Relaxed crystal structures

NaYZrS4 (P2/m), relaxed in r2SCAN:
{"group": "P2/m", "cell": {"a": 6.598, "b": 3.857, "c": 6.998, "beta": 107.88}, "sites": [["Na", "1a", 0, 0, 0], ["Y", "1f", 0, 0.5, 0.5], ["Zr", "1g", 0.5, 0, 0.5], ["S", "2m", 0.2553, 0, 0.7183], ["S", "2n", 0.2771, 0.5, 0.2797]]}

YS2 (P21/c), relaxed in r2SCAN:
{"group": "P2_1/a", "cell": {"a": 7.858, "b": 3.908, "c": 7.896, "beta": 90.23}, "sites": [["Y", "4e", 0.129, 0.2117, 0.2755], ["S", "4e", 0.1259, 0.2378, 0.6313], ["S", "4e", 0.3893, 0.1601, -0.0036]]}

NaYS4 (P4/nbm), relaxed in r2SCAN:
{"group": "P4/nbm", "origin": 2, "cell": {"a": 5.867, "c": 7.24}, "sites": [["Y", "2a", 0.25, 0.25, 0], ["Na", "2b", 0.25, 0.25, 0.5], ["S", "8m", 0.6234, 0.3766, 0.2287]]}

NaYZrS4 (Imma), relaxed in r2SCAN:
{"group": "Imma", "cell": {"a": 7.696, "b": 8.108, "c": 11.224}, "sites": [["Na", "4e", 0, 0.25, 0.6296], ["Y", "4a", 0, 0, 0], ["Zr", "4c", 0.25, 0.25, 0.25], ["S", "8h", 0, 0.0341, 0.2449], ["S", "8i", 0.2358, 0.25, 0.0219]]}

NaYThS4 (I212121), no spin, relaxed in r2SCAN:
{"group": "I2_12_12_1", "cell": {"a": 8.496, "b": 8.491, "c": 8.428}, "sites": [["Na", "4a", 0.3813, 0, 0.25], ["Y", "4b", 0.25, 0.3553, 0], ["Th", "4c", 0, 0.25, 0.3871], ["S", "8d", 0.0584, 0.075, 0.0706], ["S", "8d", 0.3129, 0.3195, 0.3207]]}

ZrS3 (P21/m), relaxed in r2SCAN:
{"group": "P2_1/m", "cell": {"a": 5.185, "b": 3.65, "c": 9.249, "beta": 97.44}, "sites": [["Zr", "2e", 0.2848, 0.25, 0.6508], ["S", "2e", 0.7623, 0.25, 0.5528], ["S", "2e", 0.4757, 0.25, 0.1783], ["S", "2e", 0.8742, 0.25, 0.1777]]}
